Relaxed crystal structures

BaFe4O7 (Pm), relaxed in r2SCAN+U:
{"group": "Pm", "cell": {"a": 5.082, "b": 6.199, "c": 5.361, "beta": 93.89}, "sites": [["Ba", "1a", 0, 0, 0], ["Fe", "1b", 0.0353, 0.5, 0.4084], ["Fe", "1b", 0.4806, 0.5, 0.0642], ["Fe", "2c", 0.5279, 0.2399, 0.5655], ["O", "1a", 0.4594, 0, 0.7575], ["O", "1b", 0.3864, 0.5, 0.7147], ["O", "1b", 0.8431, 0.5, 0.0883], ["O", "2c", 0.3387, 0.278, 0.2553], ["O", "2c", 0.8833, 0.2557, 0.5504]]}

BaFe4O7 (P1), relaxed in r2SCAN+U:
{"group": "P1", "cell": {"a": 5.742, "b": 5.9, "c": 5.918, "alpha": 118.32, "beta": 94.03, "gamma": 110.55}, "sites": [["Ba", "1a", 0, 0, 0], ["Fe", "1a", 0.2326, 0.4378, 0.708], ["Fe", "1a", 0.2388, 0.7542, 0.4024], ["Fe", "1a", 0.6285, 0.332, 0.3846], ["Fe", "1a", 0.6888, 0.3223, 0.8703], ["O", "1a", 0.0648, 0.5208, 0.0124], ["O", "1a", 0.1113, 0.0416, 0.5303], ["O", "1a", 0.397, 0.5039, 0.432], ["O", "1a", 0.5502, 0.1094, 0.0152], ["O", "1a", 0.5673, 0.5822, 0.9226], ["O", "1a", 0.5782, 0.0689, 0.4922], ["O", "1a", 0.9935, 0.5524, 0.544]]}

Ba2Fe2O5 (R-3m), relaxed in r2SCAN+U:
{"group": "R-3m", "cell": {"a": 5.8, "c": 15.439}, "sites": [["Ba", "3a", 0, 0, 0], ["Ba", "3b", 0, 0, 0.5], ["Fe", "6c", 0, 0, 0.2774], ["O", "6c", 0, 0, 0.1616], ["O", "9e", 0.5, 0, 0]]}

BaFe3O6 (C2/m), relaxed in r2SCAN+U:
{"group": "C2/m", "cell": {"a": 5.221, "b": 8.833, "c": 6.558, "beta": 106.2}, "sites": [["Ba", "2c", 0, 0, 0.5], ["Fe", "2b", 0, 0.5, 0], ["Fe", "4g", 0, 0.1638, 0], ["O", "4i", 0.2166, 0, 0.1745], ["O", "8j", 0.2122, 0.3431, 0.1594]]}

BaFeO3 (Cmcm), relaxed in r2SCAN+U:
{"group": "Cmcm", "cell": {"a": 5.813, "b": 10.238, "c": 5.231}, "sites": [["Ba", "4c", 0, 0.6856, 0.25], ["Fe", "4c", 0, 0.0375, 0.25], ["O", "4c", 0, 0.2185, 0.25], ["O", "8e", 0.2139, 0, 0]]}

Ba3FeO5 (Cm), relaxed in r2SCAN+U:
{"group": "Cm", "cell": {"a": 7.611, "b": 7.817, "c": 10.922, "beta": 91.82}, "sites": [["Ba", "2a", 0, 0, 0], ["Ba", "2a", 0.01, 0, 0.5012], ["Ba", "4b", 0.2504, 0.2583, 0.2463], ["Ba", "4b", 0.2565, 0.2586, 0.7418], ["Fe", "2a", 0.474, 0, 0.9852], ["Fe", "2a", 0.4836, 0, 0.4759], ["O", "2a", 0.0199, 0, 0.2576], ["O", "2a", 0.0239, 0, 0.7569], ["O", "2a", 0.4911, 0, 0.3113], ["O", "2a", 0.5289, 0, 0.8207], ["O", "2a", 0.672, 0, 0.5758], ["O", "2a", 0.6766, 0, 0.0769], ["O", "4b", 0.3286, 0.1763, 0.0085], ["O", "4b", 0.3621, 0.1959, 0.5027]]}

BaFeO3 (Pnnm), relaxed in r2SCAN+U:
{"group": "Pnnm", "cell": {"a": 4.837, "b": 9.825, "c": 5.679}, "sites": [["Ba", "4g", 0.2368, 0.3342, 0], ["Fe", "2a", 0, 0, 0], ["Fe", "2d", 0, 0.5, 0.5], ["O", "4g", 0.2368, 0.8531, 0], ["O", "8h", 0.2431, 0.5751, 0.2793]]}

Ba3Fe2O7 (P3m1), relaxed in r2SCAN+U:
{"group": "P3m1", "cell": {"a": 5.714, "c": 7.233}, "sites": [["Ba", "1a", 0, 0, 0.007], ["Ba", "1b", "1/3", "2/3", 0.2765], ["Ba", "1c", "2/3", "1/3", 0.6814], ["Fe", "1c", "2/3", "1/3", 0.1551], ["Fe", "1a", 0, 0, 0.4293], ["O", "1a", 0, 0, 0.6759], ["O", "3d", 0.5172, 0.4828, 0.0158], ["O", "3d", 0.8241, 0.1759, 0.3365]]}
